Relaxed structures: amorphous Ta35Hf30Si29Nb6 oxide

A learned potential made each cell by melting and quenching, and DFT then relaxed it at 0 K.

A cell of the glass, with its volume free (Hf9Nb2O66Si9Ta10), relaxed in r2SCAN+rVV10:
96
Lattice="10.9117 0 0 0 10.9117 0 0 0 10.9117" pbc="T T T"
O 9.028 5.676 0.048
Ta 1.956 10.14 0.039
Hf 6.255 2.288 0.102
O 5.378 4.472 0.072
Ta 7.164 5.321 0.333
O 8.396 9.049 0.314
O 6.431 7.194 0.36
O 7.651 0.901 0.476
O 2.891 4.607 0.546
Hf 4.567 8.111 0.731
O 0.219 9.619 0.83
Ta 9.116 10.702 0.782
O 2.412 8.435 0.898
Si 1.411 4.523 1.142
O 2.175 0.633 1.334
Ta 0.571 7.779 1.63
O 4.694 2.056 1.651
O 7.005 3.543 1.67
O 5.986 9.168 1.804
O 1.204 3.14 1.906
O 1.031 5.912 1.926
Nb 7.672 7.976 1.858
O 7.549 6.075 2.119
O 9.694 7.695 2.091
O 4.343 6.967 2.276
O 10.07 0.745 2.41
O 8.253 10.004 2.577
Ta 3.329 1.111 2.745
Ta 5.899 3.011 3.144
O 4.674 4.494 3.11
O 1.206 8.466 3.213
O 4.129 10.461 3.168
Hf 0.145 2.312 3.316
O 6.427 1.168 3.368
Si 4.392 6.027 3.584
Hf 6.148 10.099 3.64
O 9.76 3.753 3.84
O 7.253 8.17 3.82
O 1.819 1.307 3.987
Hf 9.35 10.584 4.175
O 4.148 2.276 4.271
O 1.33 3.752 4.442
O 3.042 6.259 4.42
O 7.09 3.57 4.504
O 5.621 6.34 4.595
O 9.064 6.265 4.74
Si 1.029 8.486 4.822
O 9.689 1.483 5.009
Hf 10.683 5.13 5.044
O 10.635 9.41 5.064
O 7.612 10.566 5.12
Ta 7.348 6.709 5.273
O 0.81 6.943 5.316
Nb 2.747 2.972 5.43
O 2.425 9.058 5.387
O 5.243 9.587 5.519
Ta 8.502 2.915 5.599
O 3.623 4.376 6.117
Si 3.809 9.153 6.27
O 9.62 4.116 6.403
Hf 2.641 6.27 6.374
O 1.128 4.684 6.648
O 7.162 5.277 6.584
O 7.519 7.948 6.649
O 4.009 7.646 6.847
O 2.371 1.853 6.925
Hf 7.033 9.791 6.939
O 7.482 2.662 7.145
O 3.539 10.342 7.314
O 8.644 10.675 7.619
O 0.316 0.291 7.697
O 1.414 7.124 7.811
Si 1.405 1.378 8.176
Si 0.864 4.327 8.21
Ta 6.805 4.346 8.195
O 4.96 4.391 8.378
O 10.228 8.801 8.426
Si 9.991 10.428 8.43
O 0.624 2.762 8.541
O 10.446 5.199 8.629
O 5.979 10.013 8.552
O 2.312 4.799 8.815
Si 0.662 8.007 8.864
Hf 4.353 0.047 9.004
O 7.112 5.835 9.269
O 1.624 9.203 9.343
O 2.263 0.781 9.456
O 5.119 1.768 9.52
O 7.46 3.49 9.925
Ta 3.886 5.082 9.906
O 9.921 0.124 9.955
O 4.039 6.884 10.051
Si 10.394 5.622 10.179
O 0.249 7.111 10.288
O 3.969 9.97 10.718
O 0.367 4.454 10.828

A cell of the glass, with its volume free (Hf9Nb2O71Si9Ta12), relaxed in r2SCAN+rVV10:
103
Lattice="11.3634 0 0 0 11.3634 0 0 0 11.3634" pbc="T T T"
O 4.908 9.759 0.01
O 2.115 3.282 0.164
O 8.723 8.551 0.317
Ta 6.983 9.52 0.259
Si 2.441 4.842 0.51
Si 10.117 7.844 0.645
Ta 7.13 4.354 0.819
Ta 7.734 1.186 0.963
O 10.14 6.278 1.148
O 1.128 5.336 1.343
O 3.821 4.862 1.372
O 6.642 11.129 1.424
O 6.57 2.603 1.479
Ta 10.533 4.369 1.595
O 6.955 6.01 1.641
O 0.152 2.672 1.799
O 8.799 3.776 1.81
O 6.764 8.594 1.89
O 9.282 1.044 1.993
O 10.884 8.48 1.976
O 2.24 7.628 2.319
Si 6.478 7.217 2.634
O 4.858 7.19 2.69
Hf 0.471 6.72 2.805
Si 4.064 4.478 2.927
Ta 11.015 1.238 2.951
O 3.808 2.871 3.012
O 11.07 10.71 3.061
O 10.961 4.905 3.303
O 1.569 0.963 3.404
O 5.54 4.703 3.535
O 3 5.359 3.787
Ta 3.343 7.294 3.766
Ta 10.199 9.249 3.809
O 10.045 7.3 3.896
O 7.103 7.096 4.111
O 8.489 9.854 4.056
Ta 2.979 1.779 4.258
O 10.513 1.919 4.545
O 1.36 7.298 4.611
O 8.099 4.917 4.679
O 3.797 8.908 4.771
Ta 6.298 5.452 5.206
O 4.15 0.772 5.283
Hf 9.014 6.457 5.426
O 2.309 2.933 5.476
O 4.786 6.657 5.466
O 11.022 9.176 5.515
O 6.352 11.083 5.857
Ta 7.956 10.164 5.991
O 9.245 0.115 6.076
O 5.998 3.759 6.158
O 8.527 8.32 6.245
O 10.873 6.146 6.384
Ta 0.987 8.046 6.402
Hf 10.2 1.784 6.584
Nb 4.144 8.438 6.562
O 8.657 3.104 6.683
O 11.362 3.487 6.731
O 7.349 6.209 6.726
O 2.099 9.417 6.672
O 2.731 7.002 6.79
O 5.947 8.519 6.98
Ta 4.995 0.597 7.051
Si 7.128 3.171 7.131
O 0.719 1.044 7.324
Si 11.309 4.966 7.427
O 4.229 10.307 7.402
Hf 1.896 2.767 7.47
O 6.678 1.659 7.595
O 3.684 1.837 7.673
O 1.543 4.892 7.94
O 7.979 10.183 7.965
Hf 7.514 7.886 8.202
O 0.665 7.621 8.328
O 4.568 5.147 8.534
O 9.477 1.575 8.615
O 7.131 3.985 8.576
O 10.23 4.881 8.605
Hf 2.966 6.274 8.739
O 9.416 7.898 8.805
O 3.892 8.139 8.846
O 5.64 0.045 9.08
Hf 7.765 0.465 9.07
O 11.143 9.993 9.068
Si 10.873 8.389 9.239
Hf 0.99 0.157 9.251
Si 6.014 5.044 9.295
O 6.719 6.461 9.327
O 1.27 2.365 9.352
Hf 9.205 3.518 9.583
Nb 4.463 9.886 9.614
O 2.769 10.729 9.645
O 6.594 8.969 9.817
O 7.902 2.093 10.586
O 2.592 5.778 10.579
O 5.816 4.414 10.781
O 11.159 7.974 10.783
O 10.798 3.421 10.936
O 8.422 4.764 10.876
O 8.108 11.019 10.881
Si 0.822 2.488 10.953
O 0.562 0.882 11.105

A cell of the glass, with its volume free (Hf10Nb2O68Si9Ta10), relaxed in r2SCAN+rVV10:
99
Lattice="11.2447 0 0 0 11.2447 0 0 0 11.2447" pbc="T T T"
O 1.649 10.877 0.035
O 6.261 3.45 0.133
O 8.414 6.887 0.054
Si 7.856 10.41 0.44
O 2.069 7.185 0.549
Ta 5.662 1.698 0.626
O 0.001 5.694 0.646
O 5.693 6.522 0.599
O 10.987 9.367 0.551
O 3.91 1.177 0.816
O 6.855 9.16 0.814
Ta 2.057 5.245 0.853
Ta 9.511 5.182 0.909
O 1.297 3.548 1.124
Ta 7.128 7.411 1.453
O 8.786 10.823 1.678
O 9.999 3.691 1.934
Hf 0.553 10.425 2.053
O 0.303 1.158 2.23
O 6.429 1.238 2.325
O 3.112 5.132 2.419
O 8.318 5.795 2.359
O 4.734 2.998 2.57
O 8.66 8.2 2.636
Ta 0.388 2.916 2.742
O 2.178 9.63 2.832
Si 3.492 3.801 3.308
O 6.411 7.272 3.298
Si 5.681 2.013 3.545
O 2.177 2.882 3.529
O 6.615 10.102 3.523
Hf 8.743 10.071 3.524
O 0.591 5.002 3.641
O 10.704 9.933 3.568
Ta 8.34 6.847 4.121
O 6.813 2.915 4.272
Si 2.547 9.261 4.33
O 10.61 2.57 4.434
O 4.007 8.435 4.383
O 10.161 6.948 4.501
O 4.789 1.184 4.563
O 4.142 4.171 4.726
Ta 5.963 8.894 4.713
O 8.832 0.276 4.992
Ta 0.652 6.223 4.971
O 1.686 7.962 4.984
O 7.901 8.458 5.102
O 7.672 5.306 5.159
O 2.669 10.496 5.346
Si 7.194 3.774 5.562
Ta 9.688 1.696 5.762
O 2.401 5.642 5.758
O 5.616 7.191 5.937
Hf 3.603 7.229 6.141
O 5.403 10.001 6.085
Hf 4.084 0.361 6.26
O 8.437 3.024 6.307
Hf 3.613 4.081 6.622
O 5.982 4.07 6.625
O 11.106 5.636 6.594
O 3.027 2.108 6.813
O 11.078 1.283 6.916
O 5.867 1.227 7.134
Hf 6.388 5.993 7.339
O 3.444 8.484 7.533
O 8.211 6.508 7.589
O 1.88 4.199 7.718
O 4.273 5.725 7.698
Hf 1.211 2.323 7.973
O 9.405 8.965 8.19
O 8.58 0.313 8.264
O 3.742 10.936 8.286
Ta 0.179 5.269 8.436
Nb 6.684 0.839 8.669
O 10.962 3.527 8.806
O 6.319 10.175 8.787
Nb 4.671 9.234 8.889
O 6.098 7.474 8.958
Si 9.39 10.366 8.978
O 7.495 2.534 9.156
Hf 8.532 7.515 9.209
O 6.483 4.955 9.307
O 10.127 6.32 9.282
O 1.536 6.179 9.435
O 10.879 10.804 9.473
O 1.996 1.71 9.564
O 1.317 8.799 9.683
O 3.684 7.553 9.835
O 5.165 1.393 9.891
Si 7.273 3.772 10.119
Hf 4.904 6.001 10.138
Si 2.092 7.495 10.206
Hf 3.293 0.438 10.274
O 8.613 9.814 10.354
O 4.232 9.859 10.538
Si 0.543 9.955 10.528
O 8.687 4.249 10.735
O 3.402 4.859 10.854
O 7.023 0.454 11.146

A cell of the glass, with its volume free (Hf9NbO66Si9Ta11), relaxed in r2SCAN+rVV10:
96
Lattice="10.9507 0 0 0 10.9507 0 0 0 10.9507" pbc="T T T"
O 3.932 4.888 0.083
Ta 9.862 1.776 0.303
Nb 4.439 9.861 0.415
O 1.918 8.012 0.561
O 0.043 3.398 0.7
Hf 0.77 9.773 0.71
O 3.053 2.351 0.804
O 9.542 5.818 0.79
O 0.179 0.69 1.085
O 4.979 0.549 1.165
O 9.838 9.121 1.178
O 7.403 4.412 1.274
O 7.21 7.73 1.309
Hf 0.236 5.128 1.817
O 3.35 6.441 1.757
Si 4.063 1.655 1.911
O 8.775 2 1.898
Ta 3.721 4.419 1.958
O 4.016 9.006 1.995
O 4.962 2.96 2.274
Ta 8.416 8.735 2.267
O 1.979 4.231 2.486
O 1.394 9.479 2.646
Ta 8.178 3.583 2.681
Ta 2.44 7.951 2.69
O 0.748 6.761 3.023
O 9.725 4.517 3.122
O 7.802 10.254 3.236
O 3.358 1.1 3.253
O 4.498 5.075 3.606
O 9.075 7.613 3.552
O 7.084 3.357 4.196
O 5.622 0.308 4.308
O 5.992 7.262 4.447
O 3.149 7.414 4.353
Si 7.141 10.809 4.639
Hf 10.525 7.001 4.77
Ta 3.919 0.74 5.089
Ta 4.452 6.167 5.1
O 7.948 1.16 5.22
O 0.725 8.43 5.403
O 2.364 10.578 5.376
O 0.419 2.408 5.599
Si 7.737 2.727 5.572
O 0.114 5.29 5.593
O 7.221 9.622 5.721
O 3.871 2.421 5.801
O 9.078 3.6 5.763
Si 10.658 3.802 6.032
Hf 6.775 7.757 6.127
O 8.772 7.079 6.16
O 3.416 5.076 6.301
O 6.142 5.617 6.318
Si 1.554 9.511 6.262
O 4.627 7.759 6.506
O 4.746 0.075 6.765
O 6.813 3.066 6.839
O 0.325 10.326 7.103
Hf 0.273 1.525 7.408
Hf 3.503 3.479 7.518
Si 6.464 4.536 7.503
O 2.504 8.968 7.45
O 0.029 3.634 7.649
O 9.251 1.242 7.767
O 2.207 1.514 7.835
O 10.809 7.905 8.033
Hf 9.209 6.76 8.116
Ta 4.075 8.211 8.232
Si 5.142 0.35 8.297
O 5.123 4.215 8.323
O 7.715 5.165 8.35
O 6.175 7.95 8.373
Si 10.568 9.445 8.378
O 8.946 9.715 8.368
O 6.753 0.355 8.476
Si 8.348 0.288 8.692
O 3.051 6.699 8.792
O 4.41 1.624 9.008
O 4.46 9.995 9.081
O 2.343 3.657 9.218
O 10.056 5.464 9.244
O 0.371 1.886 9.624
Hf 0.396 4.025 9.682
O 0.327 9.944 9.695
O 8.373 7.354 9.811
Hf 2.532 1.586 9.902
O 8.947 3.378 10.244
O 8.737 0.612 10.251
Ta 6.562 7.728 10.348
O 4.461 7.863 10.422
Ta 8.289 5.146 10.532
O 6.428 5.873 10.537
Ta 2.905 6.443 10.709
O 1.222 5.544 10.9
O 6.263 9.598 10.909
O 2.67 10.706 10.904

A cell of the glass, with its volume free (Hf9Nb2O66Si9Ta10), relaxed in r2SCAN+rVV10:
96
Lattice="11.3755 0 0 0 11.3755 0 0 0 11.3755" pbc="T T T"
O 7.9 3.58 0.047
O 8.494 8.407 0.046
Si 0.043 11.058 0.095
Ta 4.201 2.06 0.17
Hf 6.554 8.302 0.16
O 9.947 0.219 0.599
O 6.183 1.555 0.555
O 0.161 4.651 0.799
Ta 1.385 5.977 1.251
Hf 6.91 4.784 1.441
O 11.193 7.471 1.47
O 0.913 10.947 1.464
O 3.002 5.166 1.668
Si 9.46 0.875 2.01
O 9.872 2.418 2.008
O 8.667 5.397 2.007
O 6.002 8.476 2.043
O 4.17 2.258 2.067
O 7.934 0.567 2.392
Hf 10.221 4.301 2.412
Hf 6.26 1.552 2.582
O 5.473 5.967 2.626
O 6.762 3.353 2.824
O 2.121 7.17 2.83
O 0.328 5.584 3.064
O 1.718 1.414 3.244
O 10.277 0.154 3.264
Si 5.906 7.438 3.283
Ta 0.687 11.143 3.392
Ta 0.135 7.541 3.484
Hf 3.501 5.913 3.576
O 0.879 9.277 3.589
O 9.681 7.917 3.715
Nb 3.211 2.27 3.93
O 4.92 1.193 4.105
O 2.944 4.07 4.112
O 7.233 7.338 4.123
O 9.918 3.956 4.428
O 4.671 7.574 4.353
Si 8.616 7.595 4.911
O 0.263 7.044 5.311
O 6.266 10.935 5.278
O 0.947 11.255 5.318
O 4.899 5.242 5.624
O 3.18 1.758 5.702
O 8.967 6.237 5.679
O 2.748 6.725 5.661
O 8.494 8.858 5.889
Ta 4.805 0.553 6.051
Ta 9.231 4.358 6.087
O 3.404 10.601 6.059
O 7.333 4.283 6.279
Si 1.419 7.389 6.375
Ta 4.625 7.034 6.497
Si 1.83 10.532 6.465
O 1.462 8.975 6.559
O 5.588 2.218 6.661
Hf 7.121 9.989 6.722
O 5.85 8.377 6.753
O 9.203 2.545 6.859
Ta 5.62 4.079 7.018
O 8.347 11.369 7.382
O 10.387 4.957 7.491
O 0.959 6.799 7.82
O 5.395 11.046 7.754
Si 9.102 1.309 7.884
O 3.784 3.851 7.876
O 5.511 5.975 7.931
O 3.438 7.556 7.91
O 1.593 11.171 7.941
O 10.591 0.898 8.332
O 1.497 2.295 8.477
Si 11.222 5.836 8.54
Si 0.744 0.895 8.782
O 6.434 3.936 8.931
Ta 2.4 3.825 9.143
O 8.242 1.755 9.241
O 0.807 4.793 9.325
O 10.355 6.714 9.567
O 5.131 1.649 9.745
O 3.193 9.507 9.741
Hf 4.658 10.929 9.692
O 3.363 5.544 9.813
Ta 3.051 7.659 9.773
Hf 5.365 5.472 9.97
Nb 6.929 2.57 10.26
O 0.78 0.638 10.384
O 4.786 7.502 10.497
O 6.076 9.927 10.485
O 11.178 9.64 10.726
O 2.75 3.039 10.8
O 1.657 7.164 11.033
Hf 10.346 7.943 11.114
O 3.667 0.311 11.338
O 5.336 3.919 11.305
O 6.718 6.24 11.296

A cell of the glass, with its volume free (Hf9Nb2O71Si9Ta12), relaxed in r2SCAN+rVV10:
103
Lattice="11.4315 0 0 0 11.4315 0 0 0 11.4315" pbc="T T T"
O 8.378 0.593 0.361
Si 5.632 6.842 0.374
Si 7.517 10.743 0.824
Hf 10.195 5.247 0.919
Ta 1.193 10.328 0.921
O 11.239 0.209 1.059
O 5.968 11.044 1.143
O 9.66 3.114 1.197
O 4.313 6.545 1.188
O 2.385 4.709 1.291
O 0.062 6.612 1.362
O 3.062 10.017 1.381
O 3.871 1.1 1.546
O 6.858 7.021 1.478
Ta 2.963 2.719 1.566
O 6.852 4.25 2.181
O 0.551 9.074 2.235
O 8.178 10.036 2.174
O 1.319 2.309 2.331
Ta 4.427 10.836 2.358
O 9.03 5.298 2.607
Si 0.701 7.473 2.575
Ta 8.468 3.25 2.726
O 4.098 3.688 2.668
Ta 3.501 5.635 2.687
O 2.275 7.137 2.717
O 7.526 1.632 2.789
Nb 7.045 5.959 2.985
O 5.648 9.409 3.111
O 5.267 5.986 3.568
Nb 7.391 9.374 3.733
O 10.106 2.744 3.799
O 4.917 0.867 3.899
O 11.276 6.966 3.875
O 3.182 10.65 3.889
Hf 0.478 1.664 4.071
O 7.671 7.546 4.089
O 2.501 5.139 4.263
O 11.388 11.212 4.331
Hf 6.714 1.587 4.626
O 7.803 3.558 4.583
O 2.353 1.575 4.746
Si 3.548 0.512 4.811
O 6.883 10.819 4.945
O 9.149 9.816 4.972
Si 10.747 10.129 5.337
O 9.812 5.253 5.521
O 8.546 1.346 5.67
Ta 10.872 6.801 5.734
O -0.001 8.731 5.658
O 0.073 2.575 5.828
Hf 9.521 3.275 5.774
Si 2.513 5.453 5.823
O 5.649 2.632 5.922
O 3.528 6.683 6.091
O 3.946 0.252 6.345
O 0.997 5.947 6.355
Hf 8.257 11.015 6.487
O 2.697 4.045 6.572
O 4.497 9.141 6.848
O 10.463 10.95 6.778
O 6.494 0.33 7.336
O 9.781 7.318 7.31
Si 4.096 7.624 7.28
Hf 1.127 3.283 7.467
O 8.129 2.954 7.603
Hf 6.103 2.38 7.745
O 10.512 3.745 7.784
Ta 4.77 10.777 7.832
O 5.372 6.907 7.917
O 8.579 10.224 8.277
O 2.898 7.754 8.37
O 0.628 9.327 8.362
O 1.673 1.663 8.474
O 5.65 4.062 8.578
Si 9.148 3.678 8.679
O 8.508 5.213 8.735
Ta 10.43 10.288 8.706
O 4.701 1.356 8.928
O 1.744 4.398 8.984
Hf 6.488 5.729 8.982
O 5.918 9.835 9.03
O 3.241 10.777 8.989
O 0.039 6.689 9.207
Ta 9.543 7.092 9.232
O 7.583 7.671 9.323
Ta 1.408 7.937 9.476
Ta 2.912 1.107 9.722
O 10.647 0.352 9.753
O 9.987 8.8 9.872
O 9.308 2.852 10.018
Si 6.718 8.888 10.032
O 2.219 6.586 10.682
Ta 1.852 4.755 10.787
O 6.015 5.611 10.852
O 9.33 6.209 10.934
O 5.541 8.181 10.918
O 2.908 2.912 10.972
O 1.093 9.142 10.953
O 2.014 0.338 11.142
O 7.667 9.677 11.054
O 0.134 4.256 11.208
Hf 10.02 1.465 11.372
